Relaxed surfaces of BeCl2 (I-43m)

Miller indices refer to the conventional cell with roughly a = 9.8 Å. A slab's termination, or an adsorbate's site, needn't be the most stable one. Unless it was free, the lattice is the bulk crystal's, which may come from another functional.

A (111) slab (24 Be and 48 Cl atoms), relaxed in r2SCAN with the first 24 atoms held:
72
Lattice="13.8494 0 0 6.9247 11.9939 0 0 0 24.848" pbc="T T F"
Be 3.462 0 10.397
Be 10.387 0 10.397
Be 1.731 2.998 10.397
Be 12.118 2.998 10.397
Be 5.194 8.995 10.397
Be 8.656 8.995 10.397
Cl 12.067 3.174 12.424
Cl 15.632 3.174 12.424
Cl 8.782 8.863 12.424
Cl 18.916 8.863 12.424
Cl 10.565 11.95 12.424
Cl 17.134 11.95 12.424
Cl 6.925 0.205 12.508
Cl 3.64 5.894 12.508
Cl 10.209 5.894 12.508
Cl 5.142 2.969 12.714
Cl 8.707 2.969 12.714
Cl 6.925 6.056 12.714
Be 5.194 0.999 13.224
Be 8.656 0.999 13.224
Be 3.462 3.998 13.224
Be 10.387 3.998 13.224
Be 5.194 6.996 13.224
Be 8.656 6.996 13.224
Cl 8.836 0.89 6.7
Cl 3.277 3.897 6.7
Cl 8.661 7.207 6.7
Cl 13.816 4.193 6.883
Cl 10.573 9.926 6.883
Cl 17.159 9.869 6.883
Cl 15.677 6.92 6.99
Cl 12.004 6.951 6.99
Cl 13.867 10.116 6.99
Be 15.76 4.832 7.548
Be 10.154 7.923 7.548
Be 15.634 11.232 7.548
Be 12.542 5.293 7.811
Be 16.844 8.215 7.811
Be 12.162 10.48 7.811
Cl 11.873 4.894 9.597
Cl 15.663 4.864 9.608
Cl 17.524 7.835 9.597
Cl 10.23 7.992 9.608
Cl 15.655 11.132 9.608
Cl 12.152 11.259 9.597
Cl 3.284 1.887 9.677
Cl 10.573 1.901 9.677
Cl 6.917 8.206 9.677
Cl 13.838 2.078 9.874
Cl 18.98 10.945 9.874
Cl 8.73 10.965 9.874
Cl 12.205 7.046 14.661
Cl 15.494 7.047 14.661
Cl 13.849 9.895 14.661
Cl 5.038 0.685 15.246
Cl 8.807 0.687 15.247
Cl 3.116 4.024 15.247
Cl 10.737 4.021 15.246
Cl 4.999 7.288 15.246
Cl 8.851 7.284 15.247
Be 12.059 5.468 15.907
Be 15.642 5.469 15.907
Be 10.765 7.707 15.907
Be 16.934 7.71 15.907
Be 12.555 10.81 15.907
Be 15.142 10.812 15.907
Cl 13.851 4.575 16.332
Cl 10.886 9.705 16.332
Cl 16.811 9.708 16.332
Cl 11.168 6.446 17.472
Cl 16.533 6.449 17.472
Cl 13.848 11.093 17.472

A (100) slab (36 Be and 72 Cl atoms), relaxed in r2SCAN:
108
Lattice="9.793 0 0 0 19.586 0 0 0 28.2295" pbc="T T F"
Cl 3.815 2.219 7.565
Cl 3.815 12.011 7.565
Cl 5.733 8.221 7.687
Cl 5.733 18.014 7.687
Cl 3.549 5.803 7.931
Cl 3.549 15.596 7.931
Cl 6.538 3.544 8.172
Cl 1.059 3.625 8.169
Cl 8.624 6.098 8.182
Cl 6.538 13.337 8.172
Cl 1.059 13.418 8.169
Cl 8.624 15.891 8.182
Be 3.059 3.919 8.474
Be 3.059 13.712 8.474
Be 4.824 7.201 8.98
Be 4.824 16.994 8.98
Be 5.032 2.476 9.15
Be 0.124 4.999 9.204
Be 7.243 5.063 9.214
Be 5.032 12.269 9.15
Be 0.124 14.792 9.204
Be 7.243 14.856 9.214
Cl 5.917 1.039 10.257
Cl 3.791 3.562 10.333
Cl 6.035 6.124 10.315
Cl 5.917 10.832 10.257
Cl 3.791 13.355 10.333
Cl 6.035 15.917 10.315
Cl 3.713 8.324 10.403
Cl 3.713 18.117 10.403
Cl 8.562 3.934 10.567
Cl 1.176 5.987 10.589
Cl 8.562 13.727 10.567
Cl 1.176 15.78 10.589
Be 4.787 9.645 11.491
Be 4.787 19.438 11.491
Be 9.778 4.999 11.878
Be 9.778 14.792 11.878
Cl 3.531 0.979 12.683
Cl 3.531 10.772 12.683
Cl 1.053 3.6 12.839
Cl 6.112 8.703 12.78
Cl 1.053 13.393 12.839
Cl 6.112 18.496 12.78
Cl 8.609 6.23 12.92
Cl 8.609 16.023 12.92
Cl 8.399 1.276 13
Cl 8.399 11.069 13
Cl 1.261 8.476 13.078
Cl 1.261 18.269 13.078
Be 2.445 0.005 14.105
Be 7.204 0.005 14.105
Be 9.722 2.395 14.052
Be 2.445 9.798 14.105
Be 7.204 9.798 14.105
Be 9.722 12.188 14.052
Be 9.722 7.408 14.158
Be 9.722 17.201 14.158
Cl 1.261 1.327 15.132
Cl 1.261 11.12 15.132
Cl 8.399 8.527 15.211
Cl 8.399 18.32 15.211
Cl 8.609 3.573 15.29
Cl 8.609 13.366 15.29
Cl 6.112 1.1 15.431
Cl 1.053 6.203 15.372
Cl 6.112 10.893 15.431
Cl 1.053 15.996 15.372
Cl 3.531 8.824 15.527
Cl 3.531 18.617 15.527
Be 9.778 4.804 16.332
Be 9.778 14.597 16.332
Be 4.787 0.158 16.72
Be 4.787 9.951 16.72
Cl 1.176 3.816 17.622
Cl 8.562 5.869 17.643
Cl 1.176 13.609 17.622
Cl 8.562 15.662 17.643
Cl 3.713 1.479 17.807
Cl 3.713 11.272 17.807
Cl 6.035 3.679 17.895
Cl 3.791 6.241 17.877
Cl 6.035 13.472 17.895
Cl 3.791 16.034 17.877
Cl 5.917 8.764 17.953
Cl 5.917 18.557 17.953
Be 7.243 4.74 18.996
Be 0.124 4.804 19.006
Be 7.243 14.533 18.996
Be 0.124 14.597 19.006
Be 5.032 7.327 19.06
Be 5.032 17.12 19.06
Be 4.824 2.602 19.23
Be 4.824 12.395 19.23
Be 3.059 5.884 19.737
Be 3.059 15.677 19.737
Cl 8.624 3.705 20.029
Cl 1.059 6.178 20.042
Cl 6.538 6.259 20.038
Cl 8.624 13.498 20.029
Cl 1.059 15.971 20.042
Cl 6.538 16.052 20.038
Cl 3.549 4 20.279
Cl 3.549 13.793 20.279
Cl 5.733 1.582 20.523
Cl 5.733 11.375 20.523
Cl 3.815 7.584 20.646
Cl 3.815 17.377 20.646

A (111) slab (24 Be and 48 Cl atoms), relaxed in r2SCAN with the first 24 atoms held:
72
Lattice="13.8494 0 0 6.9247 11.9939 0 0 0 24.7641" pbc="T T F"
Be 5.194 0.999 10.313
Be 8.656 0.999 10.313
Be 3.462 3.998 10.313
Be 10.387 3.998 10.313
Be 5.194 6.996 10.313
Be 8.656 6.996 10.313
Cl 5.067 0.867 12.34
Cl 8.782 0.867 12.34
Cl 3.284 3.955 12.34
Cl 10.565 3.955 12.34
Cl 5.142 7.172 12.34
Cl 8.707 7.172 12.34
Cl 13.849 4.203 12.424
Cl 10.565 9.892 12.424
Cl 17.134 9.892 12.424
Cl 12.067 6.967 12.631
Cl 15.632 6.967 12.631
Cl 13.849 10.054 12.631
Be 12.118 4.997 13.14
Be 15.581 4.997 13.14
Be 10.387 7.996 13.14
Be 17.312 7.996 13.14
Be 12.118 10.994 13.14
Be 15.581 10.994 13.14
Cl 13.849 3.223 6.713
Cl 9.715 10.383 6.713
Cl 17.983 10.383 6.713
Cl 2.912 1.681 6.783
Cl 10.937 1.681 6.783
Cl 6.925 8.631 6.783
Be 2.718 0.022 7.849
Be 11.131 0.022 7.849
Be 1.378 2.343 7.849
Be 12.471 2.343 7.849
Be 5.585 9.629 7.849
Be 8.264 9.629 7.849
Cl 6.925 0.22 9.514
Cl 3.653 5.887 9.514
Cl 10.197 5.887 9.514
Cl 12.165 3.134 9.596
Cl 15.533 3.134 9.596
Cl 8.797 8.969 9.596
Cl 18.902 8.969 9.596
Cl 10.481 11.885 9.596
Cl 17.218 11.885 9.596
Cl 5.065 2.924 9.666
Cl 8.784 2.924 9.666
Cl 6.925 6.145 9.666
Cl 13.849 2.016 14.94
Cl 8.67 10.986 14.94
Cl 19.028 10.986 14.94
Cl 3.29 1.9 15.145
Cl 10.559 1.9 15.145
Cl 11.994 4.827 15.121
Cl 15.705 4.827 15.121
Cl 10.177 7.973 15.121
Cl 17.522 7.973 15.121
Cl 6.925 8.194 15.145
Cl 12.033 11.188 15.121
Cl 15.666 11.188 15.121
Be 12.227 2.848 15.844
Be 15.471 2.848 15.844
Be 8.58 9.165 15.844
Be 19.118 9.165 15.844
Be 10.202 11.975 15.844
Be 17.496 11.975 15.844
Cl 12.359 2.81 17.783
Cl 15.34 2.81 17.783
Cl 8.613 9.298 17.783
Cl 19.086 9.298 17.783
Cl 10.103 11.88 17.783
Cl 17.595 11.88 17.783

A (110) slab (12 Be and 24 Cl atoms), relaxed in r2SCAN:
36
Lattice="8.481 0 0 -2.827 7.9959 0 0 0 27.3894" pbc="T T F"
Cl 6.384 0.095 6.821
Be 6.972 0.89 8.407
Cl 6.574 2.941 8.509
Cl 0.65 0.878 8.578
Cl 0.632 7.143 8.605
Be -1.269 7.244 9.007
Cl 6.25 5.844 9.938
Cl 6.313 0.01 10.179
Be 7.065 3.924 10.17
Be 4.327 0.011 10.283
Cl 3.534 1.887 10.413
Cl 0.601 3.963 10.401
Cl 3.418 4.863 11.841
Cl 6.256 3.21 11.897
Cl 0.875 6.963 11.928
Be 4.234 3.002 11.96
Be 1.392 4.992 11.968
Cl 3.731 2.047 13.688
Cl 0.686 4.2 13.701
Be 4.242 2.977 15.421
Be 1.419 4.992 15.43
Cl 6.273 3.146 15.461
Cl 3.445 4.844 15.548
Cl 0.941 6.968 15.492
Cl 3.536 1.888 16.989
Cl 0.601 3.96 16.976
Be -1.432 4.083 17.107
Cl -2.095 5.956 17.211
Be 1.345 7.969 17.219
Cl 3.426 7.841 17.452
Be 7.252 1.218 18.382
Cl 0.611 0.906 18.811
Cl 6.524 2.976 18.785
Cl 0.581 7.178 18.881
Be -1.485 6.87 18.982
Cl -2.039 6.051 20.568

A (310) slab (24 Be and 48 Cl atoms), relaxed in r2SCAN with the first 26 atoms held:
72
Lattice="9.793 0 0 -4.8965 15.4841 0 0 0 25.9945" pbc="T T F"
Cl 3.834 4.532 10.731
Cl 3.583 12.421 10.857
Cl -3.834 14.653 11.336
Be -2.448 10.839 11.449
Be 2.448 10.839 11.449
Cl 5.959 7.024 11.562
Cl 3.583 9.257 12.041
Cl 8.731 1.662 12.166
Be 4.896 5.419 12.223
Be 4.896 13.161 12.223
Cl -1.314 9.416 12.359
Cl -3.583 11.749 12.872
Cl 6.21 4.053 12.964
Cl 1.314 11.431 13.031
Cl 1.314 3.735 13.123
Cl 3.583 6.068 13.635
Be 0 2.323 13.771
Be 0 10.065 13.771
Cl 3.834 13.822 13.828
Cl -1.314 6.227 13.953
Cl 1.062 8.46 14.432
Be 2.448 4.645 14.546
Be 7.345 4.645 14.546
Cl 1.062 0.831 14.659
Cl 8.479 3.063 15.138
Cl -1.062 10.952 15.263
Cl 1.284 1.35 6.564
Cl 6.245 0.13 6.811
Cl 7.553 2.912 7.114
Cl 3.949 3.003 7.452
Cl -1.033 10.436 7.683
Be 0.187 14.553 7.93
Be 2.462 1.528 8.008
Be 7.312 1.261 8.224
Be 5.814 3.29 8.158
Cl 6.124 5.319 8.467
Cl 1.064 12.93 8.451
Cl -1.516 15.143 8.575
Cl 8.728 0.135 9.067
Be -0.136 11.313 9.08
Cl 3.841 7.63 9.167
Be 4.666 5.905 9.576
Cl 6.098 1.998 9.694
Cl 1.536 2.076 9.864
Cl 1.333 10.109 9.948
Cl 6.18 9.904 10.006
Be 0.101 0.832 10.62
Cl -1.3 12.195 10.558
Be 4.865 8.586 10.684
Be -0.032 6.898 15.311
Cl 3.597 3.289 15.436
Be 4.998 14.652 15.374
Cl 6.229 5.375 16.046
Cl 1.284 5.58 15.989
Cl -3.36 13.408 16.13
Cl 1.202 13.486 16.3
Be -0.231 9.579 16.418
Cl -1.055 7.854 16.828
Be 4.76 4.171 16.915
Cl 3.832 15.349 16.927
Cl 3.38 0.341 17.42
Cl 5.961 2.554 17.544
Cl 1.228 10.165 17.528
Be 0.917 12.194 17.836
Be 2.416 14.223 17.77
Be -2.435 13.956 17.986
Be 5.084 0.931 18.064
Cl 3.864 5.048 18.312
Cl -0.947 12.481 18.543
Cl 2.656 12.573 18.881
Cl 1.349 15.354 19.183
Cl -3.612 14.134 19.43
